Relaxed structures from a DFT study of Al(C2H5)3 adsorbed on Al/Ni-terminated NiAl(110) precovered with 6.4 Cl per nm²

They can include metastable forms and reference structures, such as a clean host or a free molecule. Learned potentials proposed many of the starting structures, and made any amorphous part.

A slab (Al33C6Cl6H15Ni32), relaxed in rev-vdW-DF2 with the first 32 atoms held:
92
Lattice="9.9787 0 0 -3.3262 9.408 0 0 0 27.5" pbc="T T F"
Ni 0 0 6
Al 2.495 0 6
Ni 4.989 0 6
Al 7.484 0 6
Al -0.832 2.352 6
Ni 1.663 2.352 6
Al 4.158 2.352 6
Ni 6.652 2.352 6
Ni -1.663 4.704 6
Al 0.832 4.704 6
Ni 3.326 4.704 6
Al 5.821 4.704 6
Al -2.495 7.056 6
Ni 0 7.056 6
Al 2.495 7.056 6
Ni 4.989 7.056 6
Al 0.832 1.176 8.037
Ni 3.326 1.176 8.037
Al 5.821 1.176 8.037
Ni 8.316 1.176 8.037
Ni 0 3.528 8.037
Al 2.495 3.528 8.037
Ni 4.989 3.528 8.037
Al 7.484 3.528 8.037
Al -0.832 5.88 8.037
Ni 1.663 5.88 8.037
Al 4.158 5.88 8.037
Ni 6.653 5.88 8.037
Ni -1.663 8.232 8.037
Al 0.832 8.232 8.037
Ni 3.326 8.232 8.037
Al 5.821 8.232 8.037
Al -0.813 2.35 9.992
Al 4.166 2.35 10.044
Al 0.81 4.717 10.004
Al 5.829 4.693 9.99
Al 7.474 7.067 10.019
Al 4.14 9.386 10.031
Ni 0.006 0.001 10.069
Al 2.497 0.024 10.064
Ni 6.633 2.345 10.05
Ni 1.683 2.385 10.105
Ni 3.322 4.709 10.08
Ni 8.311 4.693 10.083
Ni 4.974 7.014 10.107
Ni 0.012 7.102 10.144
Al 2.483 7.063 10.067
Ni 4.979 0 10.169
Ni 8.342 1.184 11.876
Ni -0.005 3.477 11.925
Ni 5.028 3.574 11.93
Ni 1.63 5.804 11.941
Ni 6.632 5.87 11.902
Ni 3.402 1.184 11.984
Ni -1.663 8.21 11.956
Ni 3.324 8.262 11.991
Al 0.812 1.19 12.141
Al 7.55 3.443 12.087
Al 2.548 3.528 12.127
Al -0.897 5.92 12.081
Al 4.103 5.874 12.141
Al 5.807 8.234 12.109
Al 5.891 1.178 12.247
Al 0.833 8.254 12.329
Cl 6.377 4.468 13.849
Cl 0.265 4.947 13.848
Cl 2.61 2.168 14.019
Cl -2.814 8.885 13.979
Cl 4.005 7.125 14.071
H 6.319 0.228 14.202
H 5.472 1.842 14.505
H 8.173 2.027 14.564
Cl 0.546 8.164 14.639
C 6.187 1.088 14.896
C 7.519 1.65 15.375
H 8.097 0.874 15.902
H 7.364 2.485 16.077
Al 5.104 0.064 16.289
H 4.216 3.101 16.383
H 2.083 6.231 16.42
H 2.734 1.028 16.696
H 3.843 8.013 16.831
C 3.704 1.126 17.214
C 2.835 8.11 17.272
C 4.068 2.615 17.362
C 2.196 6.716 17.403
H 5.002 2.753 17.931
H 3.287 3.19 17.887
H 1.19 6.766 17.851
H 2.797 6.039 18.032
H 3.547 0.682 18.214
H 3.001 8.53 18.283

A slab (Al33C6Cl6H15Ni32), relaxed in rev-vdW-DF2 with the first 32 atoms held:
92
Lattice="9.9787 0 0 -3.3262 9.408 0 0 0 27.5" pbc="T T F"
Ni 0 0 6
Al 2.495 0 6
Ni 4.989 0 6
Al 7.484 0 6
Al -0.832 2.352 6
Ni 1.663 2.352 6
Al 4.158 2.352 6
Ni 6.652 2.352 6
Ni -1.663 4.704 6
Al 0.832 4.704 6
Ni 3.326 4.704 6
Al 5.821 4.704 6
Al -2.495 7.056 6
Ni 0 7.056 6
Al 2.495 7.056 6
Ni 4.989 7.056 6
Al 0.832 1.176 8.037
Ni 3.326 1.176 8.037
Al 5.821 1.176 8.037
Ni 8.316 1.176 8.037
Ni 0 3.528 8.037
Al 2.495 3.528 8.037
Ni 4.989 3.528 8.037
Al 7.484 3.528 8.037
Al -0.832 5.88 8.037
Ni 1.663 5.88 8.037
Al 4.158 5.88 8.037
Ni 6.653 5.88 8.037
Ni -1.663 8.232 8.037
Al 0.832 8.232 8.037
Ni 3.326 8.232 8.037
Al 5.821 8.232 8.037
Al -0.813 2.351 9.991
Al 4.166 2.35 10.044
Al 0.81 4.718 10.004
Al 5.829 4.694 9.99
Al 7.474 7.068 10.019
Al 4.14 9.387 10.031
Ni 0.005 0.001 10.07
Al 2.497 0.025 10.064
Ni 6.633 2.345 10.05
Ni 1.683 2.386 10.105
Ni 3.322 4.709 10.08
Ni 8.311 4.694 10.082
Ni 4.973 7.015 10.107
Ni 0.012 7.103 10.144
Al 2.482 7.063 10.067
Ni 4.979 0 10.169
Ni 8.343 1.185 11.876
Ni -0.006 3.478 11.926
Ni 5.027 3.575 11.93
Ni 1.63 5.806 11.941
Ni 6.631 5.871 11.902
Ni 3.401 1.185 11.984
Ni -1.662 8.211 11.957
Ni 3.323 8.263 11.99
Al 0.812 1.191 12.141
Al 7.55 3.445 12.086
Al 2.548 3.529 12.127
Al -0.897 5.921 12.081
Al 4.102 5.875 12.14
Al 5.807 8.235 12.109
Al 5.891 1.179 12.245
Al 0.832 8.255 12.331
Cl 6.377 4.47 13.848
Cl 0.264 4.95 13.849
Cl 2.611 2.171 14.019
Cl -2.813 8.888 13.978
Cl 4.009 7.129 14.07
H 6.326 0.229 14.197
H 5.477 1.845 14.491
H 8.179 2.033 14.553
Cl 0.549 8.171 14.644
C 6.193 1.093 14.884
C 7.525 1.657 15.364
H 8.102 0.882 15.893
H 7.368 2.493 16.063
Al 5.11 0.079 16.284
H 4.234 3.118 16.349
H 2.095 6.247 16.429
H 2.746 1.054 16.699
H 3.852 8.034 16.827
C 3.72 1.155 17.208
C 4.09 2.645 17.335
C 2.845 8.13 17.271
C 2.209 6.736 17.41
H 5.028 2.788 17.897
H 3.314 3.229 17.856
H 1.204 6.786 17.86
H 2.812 6.062 18.041
H 3.571 0.724 18.214
H 3.012 8.556 18.28

A slab (Al33C6Cl6H15Ni32), relaxed in rev-vdW-DF2 with the first 32 atoms held:
92
Lattice="9.9787 0 0 -3.3262 9.408 0 0 0 27.5" pbc="T T F"
Ni 0 0 6
Al 2.495 0 6
Ni 4.989 0 6
Al 7.484 0 6
Al -0.832 2.352 6
Ni 1.663 2.352 6
Al 4.158 2.352 6
Ni 6.652 2.352 6
Ni -1.663 4.704 6
Al 0.832 4.704 6
Ni 3.326 4.704 6
Al 5.821 4.704 6
Al -2.495 7.056 6
Ni 0 7.056 6
Al 2.495 7.056 6
Ni 4.989 7.056 6
Al 0.832 1.176 8.037
Ni 3.326 1.176 8.037
Al 5.821 1.176 8.037
Ni 8.316 1.176 8.037
Ni 0 3.528 8.037
Al 2.495 3.528 8.037
Ni 4.989 3.528 8.037
Al 7.484 3.528 8.037
Al -0.832 5.88 8.037
Ni 1.663 5.88 8.037
Al 4.158 5.88 8.037
Ni 6.653 5.88 8.037
Ni -1.663 8.232 8.037
Al 0.832 8.232 8.037
Ni 3.326 8.232 8.037
Al 5.821 8.232 8.037
Al 2.507 0.01 10.019
Al 7.485 0.024 10.025
Al 9.132 2.341 10.027
Al 4.156 2.351 10.038
Al 0.809 4.678 9.994
Al 5.8 4.711 10.02
Al -2.491 7.043 10.019
Al 2.509 7.075 10.008
Ni 4.999 0.023 10.138
Ni 1.656 2.332 10.14
Ni 6.642 2.381 10.098
Ni 3.306 4.688 10.104
Ni 8.272 4.658 10.139
Ni 0.026 7.059 10.111
Ni 5.011 7.094 10.107
Ni -3.31 9.404 10.079
Ni 1.662 5.85 11.837
Ni -0.067 3.485 11.926
Ni 6.666 5.823 11.929
Ni -1.699 8.276 11.884
Ni 3.401 8.253 11.924
Ni 3.388 1.131 11.973
Ni 8.307 1.191 11.999
Ni 5.086 3.483 11.952
Al 2.521 3.503 12.133
Al -0.845 5.886 12.074
Al 4.174 5.88 12.073
Al 0.76 1.17 12.204
Al 5.875 1.181 12.225
Al 0.854 8.213 12.17
Al 5.815 8.304 12.193
Al 7.508 3.502 12.456
Cl 0.97 4.464 13.794
Cl 4.096 4.257 13.908
Cl -0.874 7.358 13.944
Cl 2.382 7.586 13.917
Cl 2.241 1.368 14.024
Cl 5.939 6.854 14
H 7.894 4.673 14.215
H 4.989 0.726 14.307
Al 7.661 1.599 14.425
C 7.844 3.707 14.762
H 9.79 0.244 15.015
C 5.706 1.265 14.957
H -1.077 3.571 15.048
H 5.258 2.264 15.062
C 8.99 0.699 15.621
H 5.969 4.281 15.758
C 7 4.008 16.013
H 5.123 9.251 16.064
C 5.672 0.541 16.32
H 0.253 2.372 16.325
H 2.757 8.932 16.261
H 7.439 4.854 16.568
H 4.637 0.459 16.692
C -0.347 1.542 16.733
H 6.954 3.155 16.704
H 6.255 1.082 17.082
H 0.333 0.938 17.355
H 8.883 1.985 17.409

A slab (Al33C6Cl6H15Ni32), relaxed in rev-vdW-DF2 with the first 32 atoms held:
92
Lattice="9.9787 0 0 -3.3262 9.408 0 0 0 27.5" pbc="T T F"
Ni 0 0 6
Al 2.495 0 6
Ni 4.989 0 6
Al 7.484 0 6
Al -0.832 2.352 6
Ni 1.663 2.352 6
Al 4.158 2.352 6
Ni 6.652 2.352 6
Ni -1.663 4.704 6
Al 0.832 4.704 6
Ni 3.326 4.704 6
Al 5.821 4.704 6
Al -2.495 7.056 6
Ni 0 7.056 6
Al 2.495 7.056 6
Ni 4.989 7.056 6
Al 0.832 1.176 8.037
Ni 3.326 1.176 8.037
Al 5.821 1.176 8.037
Ni 8.316 1.176 8.037
Ni 0 3.528 8.037
Al 2.495 3.528 8.037
Ni 4.989 3.528 8.037
Al 7.484 3.528 8.037
Al -0.832 5.88 8.037
Ni 1.663 5.88 8.037
Al 4.158 5.88 8.037
Ni 6.653 5.88 8.037
Ni -1.663 8.232 8.037
Al 0.832 8.232 8.037
Ni 3.326 8.232 8.037
Al 5.821 8.232 8.037
Al 2.517 0.02 10.033
Al -0.82 2.329 10.023
Al 4.177 2.348 10.047
Al 0.818 4.707 9.99
Al 5.839 4.688 10.004
Al 7.475 7.053 9.996
Ni 0.001 -0.001 10.08
Ni 6.652 2.32 10.097
Ni 1.681 2.382 10.097
Ni 3.331 4.709 10.078
Ni 8.311 4.697 10.081
Ni 4.975 7.021 10.11
Ni 0.033 7.07 10.09
Al 2.494 7.057 10.056
Al 4.166 9.386 10.065
Ni 1.679 9.402 10.157
Ni 0.01 3.506 11.902
Ni 5.019 3.576 11.944
Ni 1.625 5.8 11.927
Ni 6.654 5.908 11.932
Ni -1.66 8.212 11.873
Ni 3.385 1.159 11.97
Ni 8.329 1.184 11.989
Ni 3.288 8.234 11.996
Al 0.861 1.175 12.127
Al 2.559 3.518 12.115
Al 7.548 3.46 12.092
Al -0.899 5.933 12.079
Al 4.116 5.87 12.135
Al 5.873 8.201 12.125
Al 5.859 1.175 12.263
Al 0.816 8.243 12.282
Cl 6.342 4.474 13.84
Cl 0.282 4.93 13.833
Cl 9.43 0.286 13.994
Cl 2.45 2.118 14.004
Cl 3.834 7.099 14.054
H 6.318 0.312 14.355
H 5.197 1.769 14.482
Cl 0.247 8.166 14.544
C 5.915 1.11 15.018
H 7.761 2.349 15.08
C 7.02 1.874 15.744
H 1.826 6.148 16.272
Al 1.447 9.4 16.275
H 7.583 1.197 16.406
H 6.59 2.67 16.371
H 3.796 3.002 16.538
H 2.367 0.867 16.635
H 3.518 7.955 16.816
C 3.308 0.96 17.206
C 2.494 8.006 17.229
C 1.887 6.593 17.278
C 3.607 2.447 17.473
H 0.863 6.6 17.686
H 2.479 5.904 17.903
H 2.774 2.959 17.983
H 4.499 2.577 18.108
H 3.118 0.444 18.165
H 2.616 8.384 18.262

A slab (Al33C6Cl6H15Ni32), relaxed in rev-vdW-DF2 with the first 32 atoms held:
92
Lattice="9.9787 0 0 -3.3262 9.408 0 0 0 27.5" pbc="T T F"
Ni 0 0 6
Al 2.495 0 6
Ni 4.989 0 6
Al 7.484 0 6
Al -0.832 2.352 6
Ni 1.663 2.352 6
Al 4.158 2.352 6
Ni 6.652 2.352 6
Ni -1.663 4.704 6
Al 0.832 4.704 6
Ni 3.326 4.704 6
Al 5.821 4.704 6
Al -2.495 7.056 6
Ni 0 7.056 6
Al 2.495 7.056 6
Ni 4.989 7.056 6
Al 0.832 1.176 8.037
Ni 3.326 1.176 8.037
Al 5.821 1.176 8.037
Ni 8.316 1.176 8.037
Ni 0 3.528 8.037
Al 2.495 3.528 8.037
Ni 4.989 3.528 8.037
Al 7.484 3.528 8.037
Al -0.832 5.88 8.037
Ni 1.663 5.88 8.037
Al 4.158 5.88 8.037
Ni 6.653 5.88 8.037
Ni -1.663 8.232 8.037
Al 0.832 8.232 8.037
Ni 3.326 8.232 8.037
Al 5.821 8.232 8.037
Al 7.486 0.009 10.014
Al 9.145 2.34 10.041
Al 4.159 2.373 9.982
Al 0.836 4.697 10.012
Al 5.826 4.721 10.01
Al 2.498 7.058 10.029
Al 7.478 7.058 10.045
Al -0.86 9.395 10.02
Ni 4.98 0.008 10.089
Ni 6.669 2.372 10.111
Ni -1.652 4.687 10.059
Ni 3.327 4.716 10.123
Ni -0.009 7.035 10.092
Ni 4.996 7.081 10.096
Ni 1.648 2.332 10.153
Ni 6.63 9.387 10.196
Ni 3.346 1.201 11.838
Ni -0.067 3.607 11.931
Ni 5.022 3.559 11.884
Ni 1.593 5.898 11.932
Ni 3.404 8.235 11.913
Ni 8.359 1.096 11.961
Ni 6.659 5.87 11.989
Ni -1.635 8.172 11.971
Al 5.847 1.169 12.093
Al 0.83 8.23 12.081
Al 0.816 1.186 12.245
Al 2.465 3.555 12.157
Al 7.453 3.588 12.188
Al -0.889 5.882 12.182
Al 4.217 5.878 12.164
Al 5.84 8.135 12.43
Cl 3.956 2.521 13.771
Cl 7.466 2.045 13.996
Cl 0.682 2.972 14
Cl 2.718 5.606 13.97
Cl 2.107 8.821 13.957
Cl -1.543 9.328 13.988
H -0.542 6.591 14.265
H 5.511 9.07 14.319
Al 6.773 6.32 14.519
H 4.57 7.679 14.821
C 5.602 8.069 14.8
H 5.372 4.197 14.991
C -1.243 6.198 15.04
H -1.07 5.103 15.054
C 5.738 5.008 15.636
H 4.825 5.508 16.01
C 6.044 8.399 16.249
H -2.967 8.914 16.273
C -0.754 6.785 16.376
H -0.795 7.884 16.374
H 7.439 3.9 16.492
H 0.29 6.495 16.586
H 5.3 9.053 16.733
C 6.504 4.385 16.815
H 6.127 7.491 16.867
H -1.367 6.431 17.217
H 5.904 3.614 17.327
H 6.778 5.134 17.575

A slab (Al33C6Cl6H15Ni32), relaxed in rev-vdW-DF2 with the first 32 atoms held:
92
Lattice="9.9787 0 0 -3.3262 9.408 0 0 0 27.5" pbc="T T F"
Ni 0 0 6
Al 2.495 0 6
Ni 4.989 0 6
Al 7.484 0 6
Al -0.832 2.352 6
Ni 1.663 2.352 6
Al 4.158 2.352 6
Ni 6.652 2.352 6
Ni -1.663 4.704 6
Al 0.832 4.704 6
Ni 3.326 4.704 6
Al 5.821 4.704 6
Al -2.495 7.056 6
Ni 0 7.056 6
Al 2.495 7.056 6
Ni 4.989 7.056 6
Al 0.832 1.176 8.037
Ni 3.326 1.176 8.037
Al 5.821 1.176 8.037
Ni 8.316 1.176 8.037
Ni 0 3.528 8.037
Al 2.495 3.528 8.037
Ni 4.989 3.528 8.037
Al 7.484 3.528 8.037
Al -0.832 5.88 8.037
Ni 1.663 5.88 8.037
Al 4.158 5.88 8.037
Ni 6.653 5.88 8.037
Ni -1.663 8.232 8.037
Al 0.832 8.232 8.037
Ni 3.326 8.232 8.037
Al 5.821 8.232 8.037
Al 2.477 0.002 10.008
Al 4.165 2.343 10.021
Al 9.126 2.354 10.014
Al 0.829 4.702 9.996
Al 5.809 4.731 9.998
Al 2.475 7.057 10.046
Al 7.463 0.019 10.051
Ni 1.648 2.341 10.077
Ni 6.659 2.386 10.097
Ni -1.664 4.739 10.059
Ni 3.317 4.712 10.078
Ni -0.01 7.039 10.117
Al -2.501 7.073 10.084
Ni 4.992 7.103 10.129
Ni 1.641 9.382 10.117
Ni 6.633 9.402 10.138
Ni 3.357 1.157 11.939
Ni -0.02 3.548 11.9
Ni 4.99 3.543 11.899
Ni 8.338 1.18 11.964
Ni 1.578 5.795 11.96
Ni 6.649 5.818 11.959
Ni 3.354 8.233 11.971
Ni -1.593 8.266 11.973
Al 0.759 1.24 12.112
Al 5.785 1.228 12.136
Al 2.554 3.459 12.075
Al 7.538 3.522 12.112
Al 4.092 5.934 12.061
Al -0.903 5.909 12.234
Al 0.863 8.174 12.157
Al 5.85 8.228 12.302
Cl 2.09 0.431 13.84
Cl 5.224 4.979 13.839
Cl 7.214 1.936 13.985
Cl 1.804 4.521 13.966
Cl 2.14 8.378 14.062
H -2.108 6.096 14.186
Cl 5.774 8.302 14.607
H -0.507 6.645 14.85
H -0.777 4.006 14.997
C -1.452 6.121 15.089
C -1.238 4.731 15.69
H 7.788 4.295 16.03
H 0.371 1.178 16.231
Al 7.364 7.336 16.252
H -0.573 4.785 16.567
H -0.829 9.201 16.555
H 5.604 5.499 16.746
C -1.769 8.935 17.069
C 0.661 0.77 17.213
C 6.017 6.345 17.324
H 5.16 7.019 17.507
H 9.704 0.537 17.746
H 1.157 1.582 17.77
H -1.455 8.6 18.077
H 7.408 5.136 18.53
C 6.574 5.843 18.668
H 5.811 5.321 19.269
H 6.956 6.671 19.285

A slab (Al33C6Cl6H15Ni32), relaxed in rev-vdW-DF2 with the first 32 atoms held:
92
Lattice="9.9787 0 0 -3.3262 9.408 0 0 0 27.5" pbc="T T F"
Ni 0 0 6
Al 2.495 0 6
Ni 4.989 0 6
Al 7.484 0 6
Al -0.832 2.352 6
Ni 1.663 2.352 6
Al 4.158 2.352 6
Ni 6.652 2.352 6
Ni -1.663 4.704 6
Al 0.832 4.704 6
Ni 3.326 4.704 6
Al 5.821 4.704 6
Al -2.495 7.056 6
Ni 0 7.056 6
Al 2.495 7.056 6
Ni 4.989 7.056 6
Al 0.832 1.176 8.037
Ni 3.326 1.176 8.037
Al 5.821 1.176 8.037
Ni 8.316 1.176 8.037
Ni 0 3.528 8.037
Al 2.495 3.528 8.037
Ni 4.989 3.528 8.037
Al 7.484 3.528 8.037
Al -0.832 5.88 8.037
Ni 1.663 5.88 8.037
Al 4.158 5.88 8.037
Ni 6.652 5.88 8.037
Ni -1.663 8.232 8.037
Al 0.832 8.232 8.037
Ni 3.326 8.232 8.037
Al 5.821 8.232 8.037
Al 2.489 0.005 10.017
Al 4.146 2.368 10.034
Al 9.124 2.369 10.02
Al 0.818 4.702 9.978
Al 5.793 4.734 10.05
Al 2.491 7.078 10.016
Al 7.456 7.055 10.022
Ni 4.975 0.023 10.117
Al 7.46 0.035 10.079
Ni 9.963 0.013 10.099
Ni 1.644 2.346 10.092
Ni 3.328 4.692 10.062
Ni 8.279 4.705 10.085
Ni -0.031 7.049 10.059
Ni 4.981 7.1 10.14
Ni 6.644 2.392 10.157
Ni 3.339 1.175 11.924
Ni 0.04 3.591 11.899
Ni 1.624 5.855 11.851
Ni -1.705 8.237 11.886
Ni 8.411 1.229 11.991
Ni 5.006 3.509 11.981
Ni 6.668 5.885 11.979
Ni 3.295 8.183 11.988
Al 0.843 1.169 12.145
Al 4.082 5.892 12.129
Al 0.823 8.196 12.119
Al 5.787 1.187 12.177
Al 2.453 3.565 12.16
Al 7.445 3.599 12.197
Al -0.807 5.863 12.151
Al 5.787 8.295 12.184
Cl 2.166 1.491 14.013
Cl 8.316 2.465 13.993
Cl 4.005 4.285 13.97
Cl -0.588 7.526 13.961
Cl 6.056 6.946 14.074
Cl 2.655 9.226 14.052
H 7.89 5.119 15.404
H 9.656 0.327 15.551
H 3.608 7.073 16.303
C 7.865 5.063 16.505
C 9.525 0.066 16.62
H 7.371 0.498 16.707
H 4.418 5.554 16.683
H 7.002 4.43 16.769
H -1.206 4.518 16.816
Al 6.113 7.493 16.758
H -1.329 7.065 16.86
H 8.386 1.912 17.049
C 4.346 6.614 16.988
H 0.474 0.419 17.107
C -2.214 6.461 17.134
C 8.31 0.82 17.187
H -2.158 6.367 18.237
H 8.192 0.642 18.267
C 3.826 6.696 18.437
H 2.85 6.198 18.561
H 3.696 7.74 18.765
H 4.52 6.218 19.147

A slab (Al33C6Cl6H15Ni32), relaxed in rev-vdW-DF2 with the first 32 atoms held:
92
Lattice="9.9787 0 0 -3.3262 9.408 0 0 0 25" pbc="T T F"
Ni 0 0 6
Al 2.495 0 6
Ni 4.989 0 6
Al 7.484 0 6
Al -0.832 2.352 6
Ni 1.663 2.352 6
Al 4.158 2.352 6
Ni 6.652 2.352 6
Ni -1.663 4.704 6
Al 0.832 4.704 6
Ni 3.326 4.704 6
Al 5.821 4.704 6
Al -2.495 7.056 6
Ni 0 7.056 6
Al 2.495 7.056 6
Ni 4.989 7.056 6
Al 0.832 1.176 8.037
Ni 3.326 1.176 8.037
Al 5.821 1.176 8.037
Ni 8.316 1.176 8.037
Ni 0 3.528 8.037
Al 2.495 3.528 8.037
Ni 4.989 3.528 8.037
Al 7.484 3.528 8.037
Al -0.832 5.88 8.037
Ni 1.663 5.88 8.037
Al 4.158 5.88 8.037
Ni 6.653 5.88 8.037
Ni -1.663 8.232 8.037
Al 0.832 8.232 8.037
Ni 3.326 8.232 8.037
Al 5.821 8.232 8.037
Al 9.138 2.347 10.032
Al 4.174 2.351 10.048
Al 0.845 4.696 10.008
Al 5.811 4.702 10.014
Al 7.478 7.047 10.002
Al 2.502 7.084 10.04
Ni 4.97 7.08 10.025
Al -0.846 9.392 10.028
Al 7.468 0.003 10.063
Ni 1.651 2.348 10.124
Ni 6.664 2.368 10.141
Ni -1.653 4.688 10.056
Ni 3.343 4.706 10.079
Ni 0.023 7.051 10.117
Ni 6.645 9.401 10.09
Ni 4.961 0.01 10.152
Ni 3.313 1.127 11.929
Ni 0.001 3.547 11.925
Ni 1.673 5.894 11.891
Ni 6.626 5.88 11.916
Ni -1.75 8.178 11.922
Ni 8.339 1.141 11.983
Ni 4.997 3.597 12.002
Ni 3.378 8.202 12.036
Al 0.822 1.131 12.128
Al 2.552 3.522 12.09
Al 7.463 3.62 12.149
Al -0.868 5.872 12.088
Al 4.214 5.9 12.107
Al 5.832 1.166 12.165
Al 0.821 8.218 12.215
Al 5.8 8.209 12.157
Cl 8.585 2.502 13.888
Cl 1.461 4.564 13.855
Cl 2.104 1.272 14.029
Cl 5.333 2.422 14.038
Cl -0.854 7.29 13.973
Cl 2.269 8.402 14.08
H 6.692 8.588 14.518
H 4.02 4.917 14.71
H 5.021 8.666 15.109
H 8.093 4.949 15.194
C 6.036 8.309 15.368
C 4.164 5.49 15.648
H 3.39 6.277 15.627
Al 5.96 6.321 15.567
C 7.507 5.195 16.098
H 7.1 4.225 16.439
H -0.131 0.748 16.471
C 6.545 9.061 16.614
H 4.634 3.695 16.831
H 2.906 4.097 16.801
C 3.92 4.534 16.829
H -1.048 6.705 16.836
H -2.395 8.787 16.857
C -1.522 5.767 17.167
H -0.708 5.063 17.41
H 5.929 8.841 17.502
H 4.022 5.05 17.798
H -2.049 5.988 18.11

A slab (Al32Cl6Ni32), relaxed in rev-vdW-DF2 with the first 32 atoms held:
70
Lattice="9.9787 0 0 -3.3262 9.408 0 0 0 27.5" pbc="T T F"
Ni 0 0 6
Al 2.495 0 6
Ni 4.989 0 6
Al 7.484 0 6
Al -0.832 2.352 6
Ni 1.663 2.352 6
Al 4.158 2.352 6
Ni 6.652 2.352 6
Ni -1.663 4.704 6
Al 0.832 4.704 6
Ni 3.326 4.704 6
Al 5.821 4.704 6
Al -2.495 7.056 6
Ni 0 7.056 6
Al 2.495 7.056 6
Ni 4.989 7.056 6
Al 0.832 1.176 8.037
Ni 3.326 1.176 8.037
Al 5.821 1.176 8.037
Ni 8.316 1.176 8.037
Ni 0 3.528 8.037
Al 2.495 3.528 8.037
Ni 4.989 3.528 8.037
Al 7.484 3.528 8.037
Al -0.832 5.88 8.037
Ni 1.663 5.88 8.037
Al 4.158 5.88 8.037
Ni 6.653 5.88 8.037
Ni -1.663 8.232 8.037
Al 0.832 8.232 8.037
Ni 3.326 8.232 8.037
Al 5.821 8.232 8.037
Al -0.814 2.343 10.006
Al 4.167 2.357 10.041
Ni 6.645 2.375 10.017
Al 0.809 4.717 10.006
Al 5.826 4.705 9.99
Al 7.477 7.062 10.025
Al 4.138 9.393 10.009
Al 2.483 0.023 10.069
Ni 1.679 2.387 10.111
Ni 3.322 4.702 10.091
Ni 8.315 4.685 10.092
Ni 4.982 7.031 10.11
Al 2.486 7.063 10.08
Ni 1.625 9.389 10.135
Ni 6.641 9.399 10.085
Ni 0.009 7.097 10.156
Ni 8.315 1.151 11.89
Ni 0.005 3.476 11.939
Ni 5.04 3.603 11.934
Ni 1.636 5.789 11.948
Ni 6.64 5.863 11.907
Ni 3.393 1.2 11.975
Ni -1.672 8.198 11.964
Ni 3.353 8.312 11.976
Al 0.791 1.188 12.143
Al 5.869 1.188 12.086
Al 7.564 3.418 12.107
Al -0.904 5.917 12.097
Al 4.091 5.899 12.135
Al 2.544 3.53 12.153
Al 5.815 8.217 12.173
Al 0.844 8.25 12.326
Cl 6.34 4.326 13.866
Cl 0.295 4.996 13.85
Cl 2.808 2.271 14.049
Cl 4.22 7.231 14.041
Cl -2.671 9.009 13.983
Cl 0.877 8.343 14.508
